Relaxed crystal structures

SrTi3O4 (Ama2), relaxed in r2SCAN+U:
{"group": "Ama2", "cell": {"a": 4.118, "b": 25.38, "c": 3.993}, "sites": [["Sr", "4b", 0.25, 0.1963, 0], ["Ti", "4b", 0.25, 0.0503, 0.4868], ["Ti", "4b", 0.25, 0.3678, 0.0043], ["Ti", "4b", 0.25, 0.4542, 0.4787], ["O", "4b", 0.25, 0.0392, 0.992], ["O", "4b", 0.25, 0.1297, 0.5028], ["O", "4b", 0.25, 0.2921, 0.0295], ["O", "4b", 0.25, 0.3738, 0.5107]]}

SrTi3O4 (Cmcm), relaxed in r2SCAN+U:
{"group": "Cmcm", "cell": {"a": 3.958, "b": 122.979, "c": 4.075}, "sites": [["Ti", "4c", 0, 0.0103, 0.75], ["Ti", "4c", 0.5, 0.0095, 0.25], ["O", "4c", 0.5, 0.0078, 0.75], ["Ti", "4c", 0, 0.0266, 0.25], ["Ti", "4c", 0.5, 0.0258, 0.75], ["O", "4c", 0, 0.0283, 0.75], ["Ti", "4c", 0, 0.0456, 0.75], ["Ti", "4c", 0.5, 0.0464, 0.25], ["O", "4c", 0, 0.0439, 0.25], ["Ti", "4c", 0, 0.0619, 0.25], ["Ti", "4c", 0.5, 0.0626, 0.75], ["O", "4c", 0.5, 0.0645, 0.25], ["Ti", "4c", 0, 0.0827, 0.75], ["Ti", "4c", 0.5, 0.0821, 0.25], ["O", "4c", 0.5, 0.08, 0.75], ["Ti", "4c", 0, 0.0998, 0.25], ["O", "4c", 0, 0.0992, 0.75], ["O", "4c", 0.5, 0.0987, 0.25], ["Sr", "4c", 0.5, 0.1156, 0.75], ["O", "4c", 0, 0.1152, 0.25], ["Ti", "4c", 0, 0.1311, 0.25], ["O", "4c", 0, 0.1309, 0.75], ["O", "4c", 0.5, 0.1308, 0.25], ["Sr", "4c", 0.5, 0.1469, 0.75], ["O", "4c", 0, 0.1466, 0.25], ["Ti", "4c", 0, 0.1625, 0.25], ["O", "4c", 0, 0.1623, 0.75], ["O", "4c", 0.5, 0.1622, 0.25], ["Sr", "4c", 0.5, 0.1781, 0.75], ["O", "4c", 0, 0.178, 0.25], ["Ti", "4c", 0, 0.1939, 0.25], ["O", "4c", 0, 0.1937, 0.75], ["O", "4c", 0.5, 0.1936, 0.25], ["Sr", "4c", 0.5, 0.2091, 0.75], ["O", "4c", 0, 0.2093, 0.25], ["Ti", "4c", 0, 0.2254, 0.25], ["O", "4c", 0, 0.225, 0.75], ["O", "4c", 0.5, 0.225, 0.25], ["Sr", "4c", 0.5, 0.239, 0.75], ["O", "4c", 0, 0.2409, 0.25]]}

SrTi3O4 (Cmcm), relaxed in r2SCAN+U:
{"group": "Cmcm", "cell": {"a": 3.902, "b": 18.499, "c": 5.982}, "sites": [["Sr", "4c", 0, 0.2238, 0.25], ["Ti", "4a", 0, 0, 0], ["Ti", "4c", 0.5, 0.0897, 0.25], ["Ti", "4c", 0.5, 0.0972, 0.75], ["O", "4c", 0, 0.0776, 0.25], ["O", "4c", 0, 0.0766, 0.75], ["O", "8f", 0.5, 0.1715, 0.0116]]}

SrTi3O4 (Ccc2), relaxed in r2SCAN+U:
{"group": "Ccc2", "cell": {"a": 8.297, "b": 8.488, "c": 5.944}, "sites": [["Sr", "4c", 0.25, 0.25, 0], ["Ti", "4a", 0, 0, 0.2493], ["Ti", "8d", 0.1244, 0.3758, 0.4987], ["O", "8d", 0.0054, 0.2571, 0.26], ["O", "8d", 0.2429, 0.0073, 0.7344]]}

SrTi3O4 (C2/m), relaxed in r2SCAN+U:
{"group": "C2/m", "cell": {"a": 25.649, "b": 3.934, "c": 9.448, "beta": 116.49}, "sites": [["Sr", "4i", 0.8244, 0, 0.6265], ["Sr", "4i", 0.7502, 0, 0.1695], ["Ti", "4i", 0.9801, 0, 0.1274], ["Ti", "4i", 0.9346, 0, 0.3796], ["Ti", "4i", 0.9685, 0.5, 0.6305], ["Ti", "4i", 0.9324, 0.5, 0.8733], ["Ti", "4i", 0.8824, 0.5, 0.1036], ["Ti", "4i", 0.851, 0.5, 0.3782], ["O", "4i", 0.9849, 0, 0.6287], ["O", "4i", 0.939, 0, 0.8822], ["O", "4i", 0.9003, 0, 0.1349], ["O", "4i", 0.8552, 0, 0.3838], ["O", "4i", 0.8929, 0.5, 0.6295], ["O", "4i", 0.8514, 0.5, 0.8658], ["O", "4i", 0.8085, 0.5, 0.1292], ["O", "4i", 0.7729, 0.5, 0.3814]]}

SrTi3O4 (P-1), relaxed in r2SCAN+U:
{"group": "P-1", "cell": {"a": 8.366, "b": 5.996, "c": 8.8, "alpha": 80.24, "beta": 94.58, "gamma": 89.95}, "sites": [["Sr", "2i", 0.5905, 0.7791, 0.3833], ["Sr", "2i", 0.8163, 0.2666, 0.4298], ["Ti", "2i", 0.9699, 0.0913, 0.1325], ["Ti", "2i", 0.9704, 0.5922, 0.134], ["Ti", "2i", 0.2482, 0.8165, 0.2305], ["Ti", "2i", 0.2665, 0.3124, 0.2505], ["Ti", "2i", 0.679, 0.8658, 0.0302], ["Ti", "2i", 0.6747, 0.3675, 0.0361], ["O", "2i", 0.7356, 0.0772, 0.1946], ["O", "2i", 0.7376, 0.5757, 0.1959], ["O", "2i", 0.0348, 0.802, 0.2959], ["O", "2i", 0.0426, 0.3028, 0.2869], ["O", "2i", 0.3358, 0.019, 0.3901], ["O", "2i", 0.3358, 0.5362, 0.3901], ["O", "2i", 0.4314, 0.8484, 0.1066], ["O", "2i", 0.4294, 0.3496, 0.103]]}

SrTi3O4 (Immm), relaxed in r2SCAN+U:
{"group": "Immm", "cell": {"a": 3.9, "b": 18.511, "c": 5.982}, "sites": [["Sr", "4g", 0, 0.2228, 0], ["Ti", "4i", 0, 0, 0.2504], ["Ti", "4h", 0, 0.4116, 0.5], ["Ti", "4g", 0, 0.4011, 0], ["O", "4g", 0, 0.0787, 0], ["O", "4h", 0, 0.0756, 0.5], ["O", "8l", 0, 0.3285, 0.2604]]}

SrTi3O4 (P21), relaxed in r2SCAN+U:
{"group": "P2_1", "cell": {"a": 5.373, "b": 9.183, "c": 8.445, "beta": 103.14}, "sites": [["Sr", "2a", 0.0486, 0, 0.4942], ["Sr", "2a", 0.4458, 0.7102, 0.4952], ["Ti", "2a", 0.0112, 0.523, 0.8683], ["Ti", "2a", 0.0361, 0.8637, 0.8505], ["Ti", "2a", 0.0391, 0.1779, 0.848], ["Ti", "2a", 0.4531, 0.1759, 0.1349], ["Ti", "2a", 0.4624, 0.868, 0.1478], ["Ti", "2a", 0.4959, 0.5202, 0.1505], ["O", "2a", 0.1842, 0.18, 0.2784], ["O", "2a", 0.1844, 0.859, 0.2799], ["O", "2a", 0.1918, 0.5231, 0.2922], ["O", "2a", 0.2501, 0.3549, 0.0006], ["O", "2a", 0.2517, 0.6886, 0.0062], ["O", "2a", 0.2991, 0.1842, 0.7056], ["O", "2a", 0.3105, 0.8518, 0.7153], ["O", "2a", 0.322, 0.5285, 0.7224]]}

SrTi3O4 (P21/m), relaxed in r2SCAN+U:
{"group": "P2_1/m", "cell": {"a": 7.052, "b": 3.045, "c": 9.757, "beta": 98.69}, "sites": [["Sr", "2e", 0.1884, 0.25, 0.3542], ["Ti", "2e", 0.2974, 0.25, 0.6966], ["Ti", "2e", 0.4395, 0.25, 0.1051], ["Ti", "2e", 0.8463, 0.25, 0.081], ["O", "2e", 0.0613, 0.25, 0.7733], ["O", "2e", 0.151, 0.25, 0.0577], ["O", "2e", 0.5756, 0.25, 0.7437], ["O", "2e", 0.7645, 0.25, 0.4422]]}
